Relaxed structures: amorphous SiO2/HfO2 with an oxide layer of 75% W and 25% Gd

Each slab has the added oxide between SiO2 below and HfO2 above. Learned potentials melted, quenched and relaxed it. DFT then relaxed only its middle, for up to 12 steps.

A slab (Gd2Hf24O117Si24W6), relaxed in r2SCAN:
173
Lattice="10.5 0 0 0 10.5 0 0 0 30" pbc="T T F"
O 8.124 0.929 5.008
O 9.106 3.44 5.208
O 7.974 6.078 5.152
O 7.489 8.835 5.225
O 5.513 0.102 5.321
O 0.269 1.223 5.28
Si 9.298 1.867 5.646
Si 7.098 10.354 5.67
O 2.879 0.58 5.82
O 4.642 2.486 5.913
Si 8.251 4.642 5.931
O 5.643 7.14 5.945
Si 7.268 7.373 5.905
O 6.774 4.021 6.13
O 1.047 9.253 6.085
Si 1.318 0.357 6.2
Si 4.408 0.924 6.205
O 4.247 4.987 6.167
O 2.831 7.26 6.264
Si 5.257 3.793 6.599
Si 4.265 6.544 6.587
Si 1.547 7.996 6.991
O 7.22 0.104 7.282
O 9.171 1.807 7.266
O 9.016 5.047 7.32
O 0.276 7.023 7.274
O 8.074 7.434 7.339
O 1.049 0.831 7.737
O 4.71 0.629 7.795
Si 9.333 6.546 7.894
O 5.75 8.758 8.098
O 5.366 3.629 8.212
O 4.401 6.579 8.209
Si 6.03 10.327 8.335
Si 10.263 1.562 8.419
O 2.059 8.61 8.398
O 2.837 3.448 8.772
O 0.235 2.95 9.084
Si 5.22 7.616 9.121
Si 4.338 3.321 9.427
O 9.477 0.646 9.53
O 9.217 6.619 9.488
O 6.72 0.264 9.721
Si 1.577 3.433 9.842
O 6.537 7.006 9.8
Si 2.578 8.66 9.962
O 4.361 1.837 10.143
O 4.144 8.245 10.129
Si 8.225 10.47 10.278
Si 8.027 7.314 10.358
O 8.434 8.885 10.411
O 1.374 4.91 10.459
O 2.555 10.218 10.482
O 4.64 4.399 10.616
O 1.756 7.557 10.844
O 1.964 2.289 10.948
Si 3.137 1.154 11.017
Si 1.658 6.079 11.571
O 8.1 0.674 11.785
O 8.056 6.577 11.769
O 6.098 9.03 12.006
O 9.876 2.742 12.108
Si 4.447 4.822 12.185
O 3.085 5.694 12.287
O 7.473 3.989 12.386
O 3.677 1.003 12.543
W 8.323 2.382 12.706
O 5.689 5.746 12.725
O 0.471 6.081 12.67
Si 7.299 5.604 12.798
O 4.432 3.478 13.093
O 6.195 1.439 13.205
W 6.8 9.99 13.249
Si 4.608 1.923 13.533
O 8.339 9.296 13.63
O 8.157 5.87 14.133
O 8.573 2.141 14.432
Hf 10.093 6.103 14.425
O 5.81 9.594 14.749
O 10.394 4.229 14.838
O 1.107 7.613 14.792
O 4.294 1.697 15.081
O 0.483 1.474 15.205
O 2.657 10.141 15.831
W 10.088 2.742 15.94
W 1.543 8.773 16.101
Si 6.337 9.268 16.303
O 8.239 3.639 16.544
O 6.306 7.696 16.514
O 7.783 9.975 16.499
O 9.659 6.487 16.554
O 0.001 9.392 16.68
Hf 4.005 0.964 16.912
O 5.571 4.738 17.039
O 0.711 3.348 17.192
O 5.982 2.036 17.313
O 5.245 9.963 17.264
O 2.322 7.85 17.435
O 9.493 1.639 17.616
W 6.782 3.582 17.611
O 3.322 2.463 17.962
Hf 9.025 10.21 17.97
Gd 5.369 6.744 18.152
W 9.259 6.503 18.297
O 7.421 5.794 18.522
O 8.473 8.204 18.587
O 9.53 4.771 18.923
O 3.18 10.206 18.874
O 0.42 6.965 19.03
Hf 10.442 2.936 19.091
O 0.352 9.751 19.247
O 7.211 3.377 19.444
O 1.355 4.332 19.435
O 4.108 5.058 19.357
Hf 2.051 8.456 19.446
O 7.632 10.333 19.437
Hf 3.166 3.243 19.727
O 4.038 7.91 19.769
O 1.47 1.914 20.075
O 9.406 1.673 20.377
O 4.613 1.76 20.404
O 6.292 6.978 20.509
O 8.932 6.809 20.613
Hf 7.715 8.553 20.565
Hf 4.114 10.382 20.607
Hf 7.552 5.235 20.681
Gd 7.171 1.453 20.843
Hf 0.6 5.609 20.779
Hf 0.383 0.385 20.876
O 2.083 7 20.93
Hf 4.052 6.161 20.972
O 2.248 9.75 21.268
O 5.962 9.739 21.286
O 9.4 4.381 21.379
O 2.541 4.535 21.443
O 5.809 4.557 21.422
O 9.276 9.573 21.414
O 0.589 0.434 22.975
O 4.088 0.441 22.972
O 7.589 0.441 22.974
O 0.592 5.684 22.979
O 4.089 5.692 22.976
O 7.588 5.694 22.979
O 0.591 3.158 23.169
O 4.09 3.166 23.172
O 7.593 3.167 23.167
O 0.589 8.408 23.16
O 4.09 8.415 23.174
O 7.588 8.415 23.172
Hf 2.339 4.28 23.462
Hf 5.841 4.284 23.457
Hf 9.343 4.282 23.46
Hf 2.338 9.528 23.453
Hf 5.839 9.532 23.459
Hf 9.34 9.53 23.454
Hf 0.589 1.691 24.56
Hf 4.088 1.693 24.558
Hf 7.59 1.697 24.556
Hf 0.59 6.946 24.558
Hf 4.089 6.943 24.563
Hf 7.589 6.947 24.563
O 2.338 0.398 24.925
O 5.836 0.403 24.928
O 9.338 0.401 24.927
O 2.342 5.651 24.933
O 5.838 5.653 24.931
O 9.34 5.653 24.932
O 2.337 2.84 24.99
O 5.842 2.844 24.982
O 9.34 2.843 24.987
O 2.334 8.093 24.984
O 5.84 8.095 24.991
O 9.343 8.095 24.983

A slab (Gd2Hf24O117Si24W6), relaxed in r2SCAN:
173
Lattice="10.5 0 0 0 10.5 0 0 0 30" pbc="T T F"
O 7.371 4.934 5.096
O 4.651 5.591 5.068
O 1.428 1.684 5.343
O 9.384 2.866 5.338
O 2.756 3.813 5.304
O 6.246 7.569 5.282
O 9.777 0.232 5.607
Si 6.162 5.963 5.585
O 4.251 1.66 5.77
Si 10.389 1.69 5.911
O 6.855 2.518 5.948
Si 8.045 3.649 5.924
Si 3.29 5.213 5.887
O 2.093 6.323 5.899
O 6.211 10.37 5.909
Si 2.782 2.344 5.992
O 8.3 8.687 6.056
O 0.492 8.458 6.246
Si 6.706 8.83 6.229
Si 5.757 1.38 6.383
Si 9.676 9.382 6.491
Si 1.117 7.121 6.937
O 6.214 5.723 7.19
O 8.59 4.231 7.364
O 3.717 4.89 7.417
O 10.267 6.33 7.423
O 10.495 1.789 7.543
O 2.528 2.356 7.611
O 6.161 8.542 7.725
O 5.701 1.542 7.996
O 9.468 9.701 8.062
O 0.676 4.146 8.228
Si 9.78 4.975 8.19
Si 5.046 5.304 8.222
O 2.06 7.514 8.209
Si 1.121 2.605 8.385
O 5.653 4.065 9.009
O 4.187 9.721 9.021
Si 5.744 9.206 9.151
O 1.409 10.106 9.2
Si 5.688 2.494 9.332
O 4.232 6.309 9.274
Si 10.262 10.194 9.406
Si 2.71 6.85 9.557
O 6.863 10.278 9.618
O 9.307 1.028 9.658
O 9.548 5.342 9.763
O 1.298 2.166 9.9
Si 2.828 9.706 9.962
O 7.064 2.286 10.154
Si 7.824 0.884 10.327
O 4.437 2.148 10.27
O 5.83 8.075 10.31
O 1.688 5.846 10.358
O 2.754 8.164 10.537
O 10.056 9.489 10.878
Si 0.182 5.363 10.962
O 3.139 0.142 11.221
Si 1.084 2.441 11.494
Si 3.814 1.555 11.637
O 0.361 3.869 11.567
O 8.143 0.498 11.868
Si 9.679 0.007 12.145
O 2.572 2.474 12.148
W 5.649 7.644 12.122
O 0.199 1.275 12.153
O 10.39 6.289 12.228
O 4.236 6.58 12.418
O 7.212 6.969 12.626
O 4.984 1.436 12.739
Gd 2.02 6.925 13.048
O 5.372 9.089 13.003
O 1.717 9.026 13.15
O 9.706 9.773 13.569
O 7.279 4.557 13.947
Gd 8.804 6.424 14.124
Si 0.556 9.097 14.243
Si 5.365 1.228 14.301
O 2.432 4.953 14.323
O 6.723 0.394 14.621
O 0.206 7.573 14.64
O 4.098 0.409 14.951
O 5.48 2.664 15.029
O 3.177 7.355 15.231
O 7.74 8.082 15.236
O 5.18 5.319 15.294
O 1.102 10.111 15.432
W 6.748 4 15.562
W 3.447 5.653 15.598
O 0.1 2.81 15.733
O 8.532 5.038 15.938
W 7.554 9.738 15.876
W 2.668 0.315 16.108
O 7.871 2.632 16.071
O 9.098 10.255 16.433
O 2.421 1.887 16.71
W 9.522 3.612 16.793
O 3.028 5.127 17.275
O 6.551 9.679 17.338
O 6.43 4.441 17.399
O 0.059 4.916 17.515
O 3.142 9.825 17.481
O 9.241 2.998 18.54
O 4.866 6.115 19.195
O 8.42 8.52 19.168
O 8.368 0.519 19.285
O 1.237 0.684 19.266
O 4.949 0.711 19.255
Hf 3.082 4.994 19.324
O 1.339 6.072 19.339
O 1.349 8.754 19.273
O 4.81 8.771 19.329
Hf 6.403 4.783 19.375
O 8.344 5.569 19.408
Hf 6.63 9.79 19.469
Hf 10.284 4.688 19.554
Hf 10.07 9.768 19.579
Hf 3.102 9.929 19.577
O 1.702 3.572 19.745
O 4.506 3.633 19.802
O 6.846 3.088 20.395
Hf 8.428 1.916 20.69
Hf 5.048 1.957 20.724
Hf 8.353 7.184 20.724
Hf 1.216 1.946 20.756
Hf 1.354 7.399 20.813
Hf 4.858 7.377 20.793
O 10.007 3.15 20.93
O 6.666 8.414 20.97
O 3.119 0.966 21.13
O 10.064 8.433 21.064
O 3.086 8.558 21.096
O 10.099 0.599 21.226
O 6.653 0.657 21.224
O 6.534 5.914 21.204
O 10.137 5.933 21.232
O 3.141 5.96 21.191
O 1.361 1.838 22.882
O 4.856 1.837 22.876
O 8.365 1.84 22.874
O 1.362 7.087 22.878
O 4.859 7.088 22.878
O 8.362 7.091 22.876
O 1.36 4.565 23.072
O 4.857 4.566 23.067
O 8.358 4.568 23.069
O 1.362 9.813 23.07
O 4.858 9.816 23.074
O 8.361 9.82 23.07
Hf 3.109 0.434 23.367
Hf 6.609 0.433 23.361
Hf 10.113 0.436 23.363
Hf 3.108 5.685 23.363
Hf 6.608 5.685 23.361
Hf 10.109 5.685 23.362
Hf 1.359 3.1 24.464
Hf 4.857 3.099 24.457
Hf 8.359 3.098 24.456
Hf 1.36 8.35 24.461
Hf 4.859 8.349 24.462
Hf 8.361 8.352 24.458
O 3.11 1.811 24.836
O 6.61 1.81 24.827
O 10.11 1.81 24.833
O 3.109 7.06 24.833
O 6.611 7.06 24.83
O 10.11 7.062 24.83
O 6.606 4.249 24.883
O 3.109 4.252 24.889
O 10.107 4.251 24.887
O 3.108 9.501 24.894
O 6.61 9.501 24.887
O 10.11 9.503 24.888

A slab (Gd2Hf24O117Si24W6), relaxed in r2SCAN:
173
Lattice="10.5 0 0 0 10.5 0 0 0 31" pbc="T T F"
O 0.847 8.879 5.452
O 0.932 1.259 5.668
O 0.265 6.257 5.779
O 2.784 7.264 5.794
Si 1.23 7.497 6.222
Si 0.783 10.255 6.303
O 1.045 3.868 6.373
O 8.918 4.305 6.441
O 5.348 8.243 6.404
O 4.71 5.647 6.532
Si 10.377 4.962 6.686
Si 4.135 7.156 6.651
Si 1.398 2.364 6.797
O 9.794 10.191 6.899
O 8.168 1.87 7.023
O 2.973 2.084 7.098
O 4.761 0.127 7.189
O 6.418 3.913 7.219
O 2.071 10.156 7.321
Si 7.937 3.423 7.396
O 7.31 9.97 7.404
Si 5.804 9.42 7.472
Si 8.584 0.428 7.646
Si 3.33 0.616 7.728
Si 5.347 4.935 7.848
O 1.03 7.616 7.852
O 0.608 2.029 8.178
O 10.328 5.417 8.248
O 3.703 7.353 8.21
O 4.253 4.157 8.757
O 5.888 6.121 8.87
O 8.192 3.64 8.969
Si 0.256 6.779 9.017
O 5.713 8.797 8.976
O 9.165 0.664 9.168
O 3.46 0.611 9.335
Si 4.938 7.411 9.267
Si 0.001 1.54 9.6
O 9.407 7.398 9.69
O 1.394 6.63 10.157
Si 4.002 3.827 10.332
O 10.191 2.899 10.433
O 1.121 0.749 10.486
Si 8.787 3.697 10.46
Si 2.721 1.033 10.691
O 3.021 2.614 10.723
O 4.058 7.386 10.662
O 5.477 3.675 10.946
O 8.889 5.219 11.03
O 3.238 5.014 11.06
Si 2.724 6.509 11.077
Si 8.795 6.843 11.099
O 7.874 2.822 11.438
O 7.374 7.424 11.568
O 5.812 1.28 11.904
Si 6.364 2.78 11.945
O 3.395 0.271 11.954
O 9.937 7.336 12.202
O 5.625 9.293 12.375
Si 4.891 0.191 12.646
O 2.135 6.706 12.601
Si 6.488 8.007 12.872
O 6.352 3.351 13.424
W 0.441 6.667 13.596
O 5.558 6.927 13.553
O 7.593 8.613 13.931
O 0.549 4.844 14.016
O 4.758 0.627 14.255
O 3.463 8.872 14.274
O 10.027 2.29 14.553
O 1.07 7.902 14.593
O 1.731 0.498 14.702
O 4.32 4.544 14.689
O 9.25 6.684 14.669
Si 5.766 3.96 14.772
Gd 3.836 6.635 14.858
Si 0.135 3.643 15.082
Si 8.511 8.127 15.153
O 6.937 5.021 15.273
W 3.234 10.289 15.289
O 9.527 9.194 15.695
O 7.604 0.621 15.884
Gd 10.341 0.656 15.95
O 5.921 2.778 15.898
O 1.476 3.322 15.959
O 9.443 4.291 16.035
O 1.813 6.123 16.336
O 7.627 7.394 16.366
W 6.021 1.03 16.466
W 8.184 5.598 16.49
O 3.642 1.539 16.554
O 5.028 9.938 16.601
O 4.541 7.253 16.824
O 2.528 9.452 16.776
W 2.591 2.808 17.417
O 9.76 6.371 17.423
O 3.79 4.05 17.503
O 1.132 1.285 17.727
O 7.319 4.975 17.918
W 1.018 6.069 17.894
Hf 3.918 8.597 17.956
O 6.395 1.274 18.187
O 1.261 4.395 18.339
O 2.322 7.328 18.651
O 2.757 2.444 19.311
O 5.055 9.269 19.567
O 2.587 9.847 19.608
O 10.356 2.486 19.677
Hf 1.234 1.092 19.789
Hf 6.366 4.733 19.82
O 5.199 6.496 19.756
O 0.182 6.694 19.752
O 10.47 9.854 19.805
O 5.275 2.986 19.875
O 7.52 9.961 19.996
Hf 6.708 1.427 20.231
Hf 1.298 8.347 20.166
O 7.723 3.299 20.3
O 7.729 6.193 20.292
Hf 6.651 8.088 20.327
Hf 3.779 2.877 21.189
O 2.907 4.667 21.198
Hf 3.929 9.877 21.234
Hf 9.441 2.838 21.305
Hf 9.428 6.501 21.33
O 2.786 1.119 21.399
Hf 3.994 6.273 21.385
O 2.877 8.025 21.4
Hf 9.134 9.986 21.354
O 5.33 1.001 21.633
O 8.126 1.233 21.632
O 8.181 8.193 21.633
O 0.131 1.091 21.797
O 10.19 4.684 21.784
O 5.488 4.796 21.762
O 0.15 8.178 21.84
O 5.404 8.186 21.845
O 4.184 2.91 23.434
O 9.431 2.908 23.431
O 4.179 6.402 23.436
O 9.428 6.402 23.438
O 4.182 9.901 23.438
O 9.43 9.899 23.436
O 1.456 2.904 23.631
O 6.708 2.903 23.626
O 1.454 6.404 23.64
O 6.705 6.402 23.633
O 1.456 9.901 23.634
O 6.706 9.902 23.631
Hf 0.344 1.153 23.918
Hf 5.594 1.153 23.92
Hf 0.341 4.653 23.923
Hf 5.59 4.652 23.919
Hf 0.341 8.152 23.926
Hf 5.591 8.15 23.92
Hf 2.928 2.904 25.018
Hf 8.178 2.904 25.015
Hf 2.927 6.402 25.023
Hf 8.176 6.401 25.021
Hf 2.927 9.901 25.021
Hf 8.176 9.901 25.019
O 1.781 1.154 25.444
O 4.222 1.155 25.39
O 7.031 1.155 25.444
O 9.47 1.155 25.385
O 4.219 4.652 25.393
O 7.029 4.651 25.444
O 9.47 4.652 25.395
O 4.219 8.152 25.391
O 7.028 8.153 25.447
O 9.469 8.153 25.396
O 1.779 4.651 25.45
O 1.778 8.155 25.454
